Relaxed surfaces of ZnCu14Si4 (I-42d)

Miller indices refer to the conventional cell with roughly a = 9.7 Å, c = 9.7 Å. A slab's termination, or an adsorbate's site, needn't be the most stable one. Unless it was free, the lattice is the bulk crystal's, which may come from another functional.

A (001) slab (84 Cu, 24 Si and 6 Zn atoms), relaxed in r2SCAN:
114
Lattice="9.6331 0 0 0 9.6331 0 0 0 28.651" pbc="T T F"
Cu 6.047 2.2 7.467
Si 7.781 0.655 7.613
Cu 3.771 0.974 7.574
Cu 6.259 8.486 7.579
Si 1.875 9.123 7.602
Cu 9.217 8.423 7.897
Cu 0.439 1.265 8.001
Zn 0.132 4.918 8.032
Cu 8.199 2.948 8.325
Cu 2.066 3.265 8.338
Cu 7.66 6.339 8.324
Cu 1.645 6.915 8.458
Cu 6.129 4.456 8.567
Cu 3.517 5.205 8.644
Cu 3.798 8.438 8.723
Si 4.345 2.824 8.944
Si 5.365 6.746 8.932
Cu 5.721 0.586 9.206
Cu 2.433 1.108 9.583
Cu 7.438 8.454 9.68
Cu 8.552 0.964 9.924
Si 0.423 2.858 9.949
Cu 0.999 8.818 9.938
Si 9.263 6.832 9.977
Cu 8.324 4.522 10.232
Cu 1.402 5.173 10.225
Cu 6.455 2.722 10.421
Cu 3.298 6.863 10.578
Zn 4.848 4.758 10.682
Cu 2.782 3.217 10.884
Cu 6.813 6.386 10.867
Cu 5.188 8.355 10.925
Cu 4.456 1.416 11.105
Si 6.843 0.428 11.474
Si 2.811 9.214 11.456
Cu 0.857 1.157 11.581
Cu 8.884 8.59 11.669
Cu 8.417 2.478 11.915
Cu 1.235 7.172 11.901
Cu 0.821 3.825 12.253
Si 6.832 4.366 12.322
Si 2.809 5.266 12.343
Cu 8.772 5.885 12.28
Cu 5.187 6.129 12.748
Cu 4.414 3.544 12.805
Cu 2.808 1.554 13.039
Cu 6.851 8.066 12.967
Zn 4.828 9.607 13.084
Cu 6.339 2.052 13.18
Cu 3.247 7.618 13.237
Cu 8.28 0.422 13.526
Cu 1.289 9.26 13.474
Si 0.425 2.047 13.847
Si 9.195 7.606 13.895
Cu 8.532 3.979 13.964
Cu 1.077 5.669 13.969
Cu 2.408 3.624 14.325
Cu 7.225 6.04 14.325
Cu 5.918 3.979 14.687
Cu 3.739 5.669 14.682
Si 4.391 2.047 14.804
Si 5.255 7.606 14.756
Cu 6.169 0.422 15.125
Cu 3.528 9.26 15.177
Cu 1.57 7.618 15.414
Cu 8.11 2.052 15.471
Cu 2.009 1.554 15.612
Zn 9.621 9.607 15.567
Cu 7.599 8.066 15.684
Cu 0.403 3.544 15.846
Cu 9.262 6.129 15.903
Si 7.618 4.366 16.329
Si 2.008 5.266 16.308
Cu 3.995 3.825 16.398
Cu 5.678 5.885 16.371
Cu 6.033 2.478 16.736
Cu 3.582 7.172 16.75
Cu 5.566 8.59 16.982
Cu 3.959 1.157 17.07
Si 7.607 0.428 17.176
Si 2.006 9.214 17.195
Cu 0.36 1.416 17.545
Cu 9.262 8.355 17.726
Cu 2.035 3.217 17.767
Cu 7.637 6.386 17.784
Zn 9.602 4.758 17.969
Cu 1.518 6.863 18.073
Cu 7.995 2.722 18.23
Cu 6.126 4.522 18.419
Cu 3.415 5.173 18.426
Cu 5.898 0.964 18.727
Si 4.394 2.858 18.702
Si 5.186 6.832 18.674
Cu 3.818 8.818 18.713
Cu 7.011 8.454 18.971
Cu 2.383 1.108 19.067
Cu 8.729 0.586 19.445
Si 0.472 2.824 19.707
Si 9.084 6.746 19.719
Cu 1.019 8.438 19.928
Cu 1.299 5.205 20.007
Cu 8.32 4.456 20.084
Cu 3.172 6.915 20.193
Cu 6.25 2.948 20.326
Cu 2.751 3.265 20.313
Cu 6.789 6.339 20.327
Cu 4.377 1.265 20.65
Zn 4.684 4.918 20.619
Cu 5.233 8.423 20.754
Si 6.668 0.655 21.038
Si 2.941 9.123 21.048
Cu 1.046 0.974 21.077
Cu 8.191 8.486 21.072
Cu 8.403 2.2 21.184

A (001) slab (84 Cu, 24 Si and 6 Zn atoms), relaxed in r2SCAN with the first 44 atoms held:
114
Lattice="9.6331 0 0 0 9.6331 0 0 0 28.2892" pbc="T T F"
Si 6.835 0.434 11.45
Si 2.798 9.199 11.45
Cu 0.841 1.067 11.545
Cu 8.793 8.566 11.545
Cu 8.435 2.408 11.907
Cu 1.199 7.225 11.907
Cu 0.841 3.749 12.269
Cu 8.793 5.884 12.269
Si 6.835 4.383 12.364
Si 2.798 5.25 12.364
Cu 4.429 3.496 12.75
Cu 5.204 6.137 12.75
Cu 2.78 1.563 13.006
Cu 6.853 8.07 13.006
Zn 4.817 0 13.116
Cu 6.38 2.036 13.227
Cu 3.253 7.597 13.227
Cu 8.313 0.388 13.482
Cu 1.32 9.245 13.482
Si 0.434 2.018 13.868
Si 9.199 7.615 13.868
Cu 8.566 3.976 13.964
Cu 1.067 5.657 13.964
Cu 2.408 3.618 14.325
Cu 7.225 6.015 14.325
Cu 5.884 3.976 14.687
Cu 3.749 5.657 14.687
Si 4.383 2.018 14.783
Si 5.25 7.615 14.783
Cu 6.137 0.388 15.169
Cu 3.496 9.245 15.169
Cu 8.07 2.036 15.424
Cu 1.563 7.597 15.424
Zn 0 0 15.535
Cu 2.036 1.563 15.645
Cu 7.597 8.07 15.645
Cu 0.388 3.496 15.901
Cu 9.245 6.137 15.901
Si 7.615 4.383 16.287
Si 2.018 5.25 16.287
Cu 3.976 3.749 16.382
Cu 5.657 5.884 16.382
Cu 6.015 2.408 16.744
Cu 3.618 7.225 16.744
Cu 5.996 2.129 7.339
Cu 3.637 7.504 7.339
Cu 3.833 0.849 7.516
Cu 5.8 8.784 7.516
Si 7.734 0.572 7.559
Si 1.899 9.061 7.559
Cu 0.387 1.227 7.897
Cu 9.246 8.406 7.897
Zn 0 4.817 8.037
Cu 2.022 3.383 8.326
Cu 7.611 6.25 8.326
Cu 8.097 2.858 8.366
Cu 1.536 6.775 8.366
Cu 6.081 4.394 8.54
Cu 3.552 5.239 8.54
Si 4.315 2.797 8.877
Si 5.318 6.836 8.877
Cu 5.894 0.777 9.296
Cu 3.739 8.856 9.296
Cu 2.314 1.219 9.466
Cu 7.32 8.414 9.466
Cu 8.559 0.883 9.879
Si 0.398 2.813 9.924
Si 9.235 6.821 9.924
Cu 1.075 8.751 9.879
Cu 8.298 4.464 10.27
Cu 1.335 5.169 10.27
Cu 6.349 2.813 10.591
Cu 3.284 6.82 10.591
Zn 4.817 4.817 10.651
Cu 2.786 3.245 10.841
Cu 6.847 6.389 10.841
Cu 4.378 1.364 11.049
Cu 5.256 8.269 11.049
Cu 3.978 1.095 17.067
Cu 5.655 8.538 17.067
Si 7.628 0.436 17.215
Si 2.005 9.197 17.215
Cu 0.36 1.281 17.681
Cu 9.273 8.352 17.681
Cu 2.016 3.186 17.776
Cu 7.617 6.447 17.776
Zn 0 4.817 17.943
Cu 8.088 2.811 18.022
Cu 1.545 6.822 18.022
Cu 6.174 4.494 18.406
Cu 3.459 5.14 18.406
Cu 5.846 0.87 18.73
Si 4.413 2.825 18.702
Si 5.22 6.809 18.702
Cu 3.787 8.763 18.73
Cu 2.489 1.137 19.113
Cu 7.144 8.496 19.113
Cu 8.465 1.165 19.745
Si 0.493 2.843 19.71
Si 9.14 6.79 19.71
Cu 1.168 8.468 19.745
Cu 8.345 4.443 19.995
Cu 1.288 5.19 19.995
Cu 6.429 2.795 20.211
Cu 3.204 6.838 20.211
Cu 2.78 3.3 20.312
Cu 6.853 6.334 20.312
Zn 4.817 4.817 20.583
Cu 4.438 1.268 20.73
Cu 5.195 8.365 20.73
Cu 1.007 0.895 21.005
Cu 8.626 8.738 21.005
Si 6.674 0.515 21.07
Si 2.959 9.118 21.07

A (101) slab (56 Cu, 16 Si and 4 Zn atoms), relaxed in r2SCAN with the first 27 atoms held:
76
Lattice="8.3543 0 0 2.8005 7.871 0 0 0 27.4446" pbc="T T F"
Cu 3.556 7.375 11.498
Cu 2.967 0.788 11.654
Cu 9.734 3.921 11.653
Si 7.432 2.774 11.88
Cu 5.217 1.768 11.998
Cu 3.543 4.992 12.177
Si 5.605 6.425 12.495
Si 9.782 6.372 12.464
Cu 7.727 4.978 12.85
Cu 1.017 1.746 13.011
Si 3.175 2.772 13.109
Cu 7.134 0.755 13.346
Zn 5.554 3.919 13.363
Cu 7.72 7.36 13.549
Cu 3.55 6.784 13.896
Cu 9.94 4.521 14.04
Cu 2.756 0.478 14.216
Cu 7.693 2.936 14.393
Cu 4.903 1.844 14.537
Cu 5.763 5.979 14.884
Cu 3.828 4.317 15.086
Zn 9.731 6.866 15.07
Si 0.454 0.852 15.324
Cu 2.144 2.542 15.422
Cu 8.005 5.174 15.582
Si 7.353 7.658 15.938
Si 6.003 3.705 15.969
Cu 6.277 2.611 7.267
Cu 4.45 0.79 7.412
Cu 8.182 4.295 7.619
Cu 5.297 6.898 7.725
Zn 3.966 3.145 7.799
Cu 10.098 5.886 7.832
Cu 8.496 1.953 8.118
Cu 6.658 0.34 8.323
Si 6.006 4.706 8.439
Cu 7.675 6.499 8.574
Cu 2.461 1.312 8.765
Si 1.739 3.699 8.932
Si 3.291 7.607 8.972
Cu 3.795 5.216 9.208
Cu 6.312 2.515 9.696
Si 4.62 0.797 9.779
Cu 7.958 4.385 10.081
Cu 5.527 6.858 10.061
Cu 9.979 5.95 10.18
Cu 0.775 1.82 10.478
Cu 3.536 2.973 10.505
Cu 6.958 0.453 10.839
Cu 5.673 4.517 10.928
Cu 7.731 6.77 11.153
Cu 6.607 1.255 16.188
Cu 3.581 6.476 16.435
Si 1.83 4.736 16.531
Cu 8.267 2.963 16.84
Cu 2.434 0.386 16.855
Cu 4.417 1.993 17.006
Cu 6.323 5.836 17.305
Cu 4.166 4.365 17.518
Cu 8.985 6.897 17.459
Cu 8.459 0.58 17.746
Cu 2.162 2.778 17.83
Cu 6.295 3.513 18.538
Cu 8.613 4.668 18.614
Cu 4.119 0.082 18.737
Cu 2.461 5.778 18.72
Si 4.661 6.777 18.853
Cu 6.287 1.141 19.059
Si 4.136 2.429 19.386
Si 8.349 2.44 19.352
Cu 1.996 1.119 19.616
Cu 6.666 5.732 19.76
Cu 4.382 4.68 19.919
Si 8.831 6.702 19.879
Cu 2.097 3.599 20.058
Zn 10.99 7.812 20.188

A (110) slab (56 Cu, 16 Si and 4 Zn atoms), relaxed in r2SCAN with the first 27 atoms held:
76
Lattice="8.3543 0 0 -2.7533 7.8876 0 0 0 27.4386" pbc="T T F"
Si 4.229 2.007 11.489
Si 0.051 2.007 11.55
Cu 6.356 3.346 11.873
Cu -0.302 6.596 12.015
Si 1.873 5.525 12.102
Cu 4.198 4.434 12.367
Cu -2.545 7.604 12.362
Cu 6.35 0.974 12.563
Cu 2.166 1.564 12.888
Cu 0.214 3.854 13.062
Zn 4.177 0 13.222
Cu 6.368 5.416 13.383
Cu 3.563 6.504 13.557
Cu 4.381 2.373 13.882
Cu 0.003 1.481 14.078
Cu 2.464 4.047 14.083
Si -0.955 7.533 14.343
Cu 0.773 5.832 14.43
Cu 6.618 3.16 14.572
Si 4.679 4.654 14.894
Si 6.055 0.71 14.956
Cu 5.241 7.104 15.279
Cu 2.15 1.889 15.421
Si 0.422 3.589 15.508
Cu 3.84 0.103 15.768
Cu -1.374 5.425 15.773
Cu 3.004 6.317 15.969
Cu 2.85 5.339 7.406
Cu -1.306 6.251 7.367
Cu 8.013 0.169 7.504
Si 4.597 3.699 7.578
Cu 6.242 1.958 7.687
Cu 1.018 7.014 7.873
Si 1.883 0.684 8.009
Si 0.506 4.662 8.056
Cu 2.358 3.126 8.354
Si 3.172 7.564 8.53
Cu 4.087 1.471 8.731
Cu 4.882 5.858 8.695
Cu 6.655 4.147 8.779
Cu 0.127 2.35 8.919
Cu -0.61 6.534 9.629
Cu 2.154 5.385 9.719
Zn 0.015 0.033 9.903
Cu 4.427 3.785 9.98
Cu 6.286 1.566 10.131
Cu 2.183 1.045 10.42
Cu -0.006 4.35 10.598
Cu 1.623 7.655 10.596
Si 6.022 5.512 10.949
Cu 3.843 6.633 11.013
Cu 2.172 3.355 11.204
Cu 4.955 2.595 16.301
Cu 7.762 1.439 16.501
Zn 2.827 3.98 16.641
Cu -1.181 7.751 16.791
Cu 0.797 5.501 16.964
Cu 5.02 4.977 17.206
Cu 5.599 0.503 17.377
Cu -1.171 3.653 17.457
Si 3.257 1.592 17.675
Cu 1.109 2.67 17.732
Cu 4.92 7.249 18.155
Si -1.314 5.962 18.507
Si 2.841 6.019 18.519
Cu 0.753 7.319 18.639
Cu 5.248 2.671 18.888
Si 7.476 1.622 18.964
Cu 1.279 0.478 19.135
Cu 2.98 3.75 19.203
Cu 0.804 4.959 19.364
Cu 4.982 5.13 19.571
Cu 5.628 0.269 19.714
Cu 3.355 1.502 20.008
Zn -1.288 3.898 20.096
Cu 0.92 2.664 20.166

A (112) slab (84 Cu, 24 Si and 6 Zn atoms), relaxed in r2SCAN with the first 38 atoms held:
114
Lattice="8.3543 0 0 0 13.6233 0 0 0 25.4634" pbc="T T F"
Cu 0.313 1.349 11.014
Cu 4.49 8.868 11.014
Cu 4.751 11.567 11.199
Cu 0.574 12.274 11.199
Si 6.508 2.286 11.443
Si 2.331 7.932 11.443
Cu 8.098 4.266 11.514
Cu 3.921 5.951 11.514
Cu 2.539 10.378 11.708
Cu 6.716 13.463 11.708
Zn 4.13 3.406 11.798
Zn 8.307 6.812 11.798
Cu 4.467 0.861 11.901
Cu 0.29 9.357 11.901
Cu 6.91 11.073 12.288
Cu 2.732 12.768 12.288
Si 2.252 1.672 12.508
Si 6.429 8.545 12.508
Cu 1.957 4.065 12.772
Cu 6.134 6.152 12.772
Cu 0.562 0.16 13.27
Cu 8.304 2.55 13.279
Cu 4.127 7.667 13.279
Cu 4.739 10.057 13.27
Cu 6.141 3.74 13.362
Cu 1.964 6.477 13.362
Si 0.881 11.338 13.379
Si 5.058 12.503 13.379
Cu 6.158 1.208 13.686
Cu 1.98 9.01 13.686
Si 4.079 5.14 13.805
Si 8.256 5.078 13.805
Cu 3.926 2.747 14.17
Cu 8.103 7.471 14.17
Cu 3.367 0.335 14.358
Cu 7.544 9.883 14.358
Cu 3.055 11.425 14.45
Cu 7.233 12.416 14.45
Cu 7.166 2.161 7.288
Cu 2.989 8.056 7.288
Cu 7.347 4.729 7.379
Cu 3.169 5.489 7.379
Si 5.028 1.219 7.493
Si 0.851 8.998 7.493
Cu 5.183 3.647 7.722
Cu 1.005 6.57 7.722
Zn 7.003 10.267 7.68
Cu 2.045 11.092 7.657
Cu 6.222 12.749 7.657
Zn 2.826 13.574 7.68
Cu 3.038 2.432 8.123
Cu 7.215 7.785 8.123
Cu 1.236 4.154 8.275
Cu 5.413 6.064 8.275
Si 0.863 1.681 8.549
Si 5.04 8.536 8.549
Cu 4.799 10.899 8.759
Cu 0.622 12.942 8.759
Cu 6.968 0.758 9.331
Cu 2.79 9.46 9.331
Cu 7.548 3.204 9.422
Si 3.637 4.503 9.399
Si 7.814 5.715 9.399
Cu 3.371 7.013 9.422
Cu 0.516 10.494 9.51
Cu 4.694 13.346 9.51
Cu 4.875 2.222 9.755
Cu 0.698 7.995 9.755
Si 2.709 11.915 9.791
Si 6.886 11.926 9.791
Cu 2.533 0.676 10.234
Cu 6.71 9.542 10.234
Cu 1.949 3.083 10.431
Cu 6.126 7.134 10.431
Cu 5.836 4.634 10.465
Cu 1.658 5.584 10.465
Cu 1.689 2.056 14.956
Cu 5.866 8.162 14.956
Cu 1.964 4.843 15.169
Cu 6.141 5.374 15.169
Cu 5.34 11.042 15.422
Cu 1.162 12.799 15.422
Si 7.885 1.099 15.457
Si 3.708 9.118 15.457
Cu 8.155 3.539 15.708
Cu 3.978 6.679 15.708
Zn 1.311 10.287 15.707
Zn 5.488 13.554 15.707
Cu 5.872 2.525 15.761
Cu 1.695 7.692 15.761
Cu 4.13 4.239 16.102
Cu 8.307 5.979 16.102
Si 3.587 1.655 16.523
Si 7.764 8.562 16.523
Cu 7.508 10.913 16.823
Cu 3.331 12.928 16.823
Cu 1.336 0.897 17.217
Cu 2.091 3.31 17.219
Cu 6.268 6.907 17.219
Cu 5.513 9.32 17.217
Si 6.461 4.494 17.449
Si 2.284 5.724 17.449
Cu 3.383 10.58 17.443
Cu 7.56 13.261 17.443
Cu 7.437 2.214 17.692
Cu 3.26 8.003 17.692
Si 5.467 11.841 17.724
Si 1.289 12 17.724
Cu 5.316 0.601 17.984
Cu 1.139 9.617 17.984
Cu 4.822 2.974 18.053
Cu 0.287 4.623 18.11
Cu 4.464 5.594 18.11
Cu 0.645 7.243 18.053

A (211) slab (84 Cu, 24 Si and 6 Zn atoms), relaxed in r2SCAN with the first 38 atoms held:
114
Lattice="8.3543 0 0 0.0472 13.6521 0 0 0 25.458" pbc="T T F"
Cu 8.018 5.617 11.005
Cu 3.875 13.116 11.019
Cu 3.55 2.196 11.222
Cu 7.72 2.869 11.209
Si 1.878 6.548 11.406
Cu 0.204 8.525 11.508
Cu 4.391 10.217 11.479
Si 6.05 12.145 11.477
Cu 5.763 1.005 11.675
Cu 1.58 4.065 11.667
Cu 4.18 7.654 11.783
Cu 8.375 11.067 11.792
Cu 3.817 5.092 11.872
Cu 8.052 13.61 11.877
Zn 1.377 1.68 12.279
Cu 5.557 3.391 12.281
Si 5.976 5.931 12.469
Si 1.873 12.726 12.487
Cu 6.343 8.319 12.773
Cu 2.179 10.37 12.763
Cu 7.703 4.414 13.242
Cu 3.516 0.648 13.259
Zn 8.354 6.797 13.263
Cu 2.173 7.971 13.348
Cu 4.198 11.913 13.261
Si 7.353 1.932 13.427
Si 3.255 3.16 13.427
Cu 6.356 10.723 13.376
Cu 2.139 5.431 13.663
Si 4.229 9.371 13.71
Cu 6.368 13.27 13.651
Si 0.051 9.402 13.764
Cu 4.386 6.981 14.15
Cu 0.214 11.756 14.153
Cu 0.726 0.502 14.351
Cu 1.04 3.04 14.433
Cu 4.945 4.575 14.357
Cu 5.194 2.027 14.453
Cu 1.175 6.52 7.285
Cu 5.412 12.229 7.269
Cu 1.085 9.146 7.438
Cu 5.209 9.598 7.431
Si 3.327 5.489 7.506
Zn 7.226 8.213 7.548
Si 7.566 13.231 7.465
Cu 6.335 1.693 7.643
Cu 2.161 3.409 7.613
Cu 3.156 7.928 7.734
Cu 7.351 10.721 7.714
Cu 1.3 0.762 7.881
Cu 5.47 4.276 7.89
Cu 5.309 6.768 8.094
Cu 1.131 11.924 8.074
Cu 3.033 10.346 8.3
Si 7.426 5.828 8.493
Si 3.252 12.808 8.492
Cu 3.519 1.509 8.788
Cu 7.723 3.523 8.765
Zn 5.526 0.052 9.273
Cu 1.344 5.043 9.285
Cu 0.659 7.485 9.407
Cu 5.006 11.284 9.418
Cu 7.791 1.091 9.515
Cu 3.589 3.956 9.519
Si 4.656 8.739 9.509
Si 0.529 10.005 9.521
Si 1.429 2.536 9.673
Si 5.605 2.602 9.74
Cu 3.492 6.464 9.732
Cu 7.646 12.218 9.726
Cu 1.599 0.132 10.267
Cu 5.759 4.981 10.257
Cu 6.424 7.37 10.353
Cu 2.234 11.39 10.434
Cu 2.459 8.855 10.47
Cu 6.664 9.832 10.477
Cu 6.642 6.252 14.961
Cu 2.478 12.487 14.975
Cu 6.342 9.078 15.171
Cu 2.169 9.62 15.166
Cu 2.919 1.575 15.444
Cu 7.113 3.42 15.4
Si 4.677 13.397 15.396
Si 0.457 5.275 15.51
Cu 6.955 0.902 15.647
Cu 2.812 4.131 15.638
Cu 4.345 10.917 15.626
Cu 0.171 7.79 15.655
Cu 2.431 6.718 15.772
Cu 6.601 11.959 15.784
Zn 4.169 8.477 16.116
Cu 8.35 10.225 16.07
Si 0.47 12.824 16.441
Si 4.672 5.824 16.506
Cu 0.746 1.499 16.809
Cu 4.925 3.495 16.807
Cu 6.919 5.093 17.229
Cu 6.202 7.501 17.189
Cu 2 11.2 17.199
Cu 4.839 1.159 17.429
Cu 0.681 3.84 17.47
Si 1.796 8.762 17.475
Si 6.003 9.984 17.456
Zn 2.778 13.536 17.528
Si 2.77 2.537 17.64
Si 6.955 2.54 17.632
Cu 0.78 6.475 17.671
Cu 4.957 12.23 17.668
Cu 7.062 0.159 17.897
Cu 2.886 4.898 17.892
Cu 7.696 11.46 18.04
Cu 3.457 7.238 18.05
Cu 7.965 8.856 18.084
Cu 3.798 9.877 18.096

A (100) slab (84 Cu, 24 Si and 6 Zn atoms), relaxed in r2SCAN:
114
Lattice="9.6331 0 0 0 9.674 0 0 0 28.5897" pbc="T T F"
Zn 4.651 2.457 7.273
Cu 3.339 0.3 7.624
Cu 1.434 2.315 7.59
Si 2.947 4.195 7.603
Si 1.929 7.988 7.57
Cu 1.179 5.74 7.881
Cu 3.647 6.458 8.019
Cu 8.707 3.975 8.284
Cu 5.298 4.532 8.342
Cu 7.283 6.141 8.306
Cu 5.673 8.167 8.324
Cu 9.314 7.74 8.464
Cu 6.833 2.483 8.556
Cu 7.608 9.594 8.677
Cu 1.243 0.106 8.868
Si 9.157 1.718 8.944
Si 5.247 0.741 9.012
Cu 3.134 2.259 9.274
Cu 1.215 3.816 9.503
Cu 3.523 8.491 9.538
Si 9.203 5.655 9.811
Si 5.296 6.473 9.84
Cu 3.355 4.91 9.934
Cu 1.594 7.095 9.941
Cu 6.917 4.64 10.232
Cu 7.586 7.529 10.245
Cu 5.193 2.786 10.534
Cu 9.243 9.418 10.648
Cu 7.184 1.254 10.703
Cu 1.137 1.607 10.907
Cu 8.851 3.219 10.851
Cu 5.592 8.832 10.894
Cu 3.812 0.843 11.101
Si 2.793 3.193 11.521
Cu 3.585 6.903 11.521
Si 2.016 8.946 11.461
Cu 1.305 5.237 11.559
Zn 4.879 4.819 11.896
Zn 9.59 7.279 11.859
Cu 8.311 5.182 12.243
Cu 6.216 6.865 12.23
Si 6.846 3.161 12.304
Si 7.609 8.934 12.323
Cu 8.585 1.553 12.727
Cu 5.905 0.839 12.781
Cu 0.836 3.266 12.953
Cu 3.952 8.847 12.999
Cu 2.364 1.218 13.061
Cu 4.445 2.765 13.207
Cu 0.397 9.281 13.239
Cu 2.045 7.332 13.432
Cu 2.791 4.721 13.482
Cu 6.393 4.932 13.909
Si 0.42 5.587 13.897
Si 4.407 6.499 13.864
Cu 8.079 7.141 13.914
Cu 8.444 3.628 14.295
Cu 6.022 8.465 14.295
Cu 8.079 0.114 14.676
Si 4.407 0.756 14.725
Si 0.42 1.668 14.692
Cu 6.393 2.323 14.68
Cu 2.791 2.535 15.108
Cu 2.045 9.598 15.158
Cu 4.445 4.491 15.383
Cu 0.397 7.649 15.35
Cu 2.364 6.037 15.528
Cu 0.836 3.99 15.636
Cu 3.952 8.083 15.591
Cu 5.905 6.417 15.809
Cu 8.585 5.702 15.863
Cu 8.311 2.074 16.346
Si 6.846 4.095 16.286
Si 7.609 7.995 16.267
Cu 6.216 0.39 16.36
Zn 4.879 2.436 16.694
Zn 9.59 9.65 16.731
Cu 1.305 2.019 17.031
Cu 3.585 0.352 17.069
Si 2.793 4.063 17.069
Si 2.016 7.983 17.128
Cu 3.812 6.413 17.489
Cu 8.851 4.036 17.738
Cu 1.137 5.648 17.683
Cu 5.592 8.098 17.695
Cu 7.184 6.001 17.886
Cu 9.243 7.511 17.942
Cu 5.193 4.469 18.056
Cu 7.586 9.4 18.345
Cu 6.917 2.615 18.357
Cu 1.594 0.16 18.649
Si 5.296 0.783 18.75
Cu 3.355 2.345 18.656
Si 9.203 1.601 18.779
Cu 1.215 3.439 19.087
Cu 3.523 8.439 19.051
Cu 3.134 4.997 19.316
Si 9.157 5.538 19.646
Si 5.247 6.514 19.578
Cu 1.243 7.149 19.722
Cu 7.608 7.336 19.913
Cu 6.833 4.772 20.034
Cu 9.314 9.189 20.126
Cu 5.298 2.724 20.248
Cu 7.283 1.114 20.283
Cu 8.707 3.28 20.306
Cu 5.673 8.762 20.266
Cu 3.647 0.798 20.57
Cu 1.179 1.515 20.709
Si 2.947 3.06 20.986
Cu 1.434 4.941 21
Cu 3.339 6.955 20.966
Si 1.929 8.941 21.02
Zn 4.651 4.799 21.317
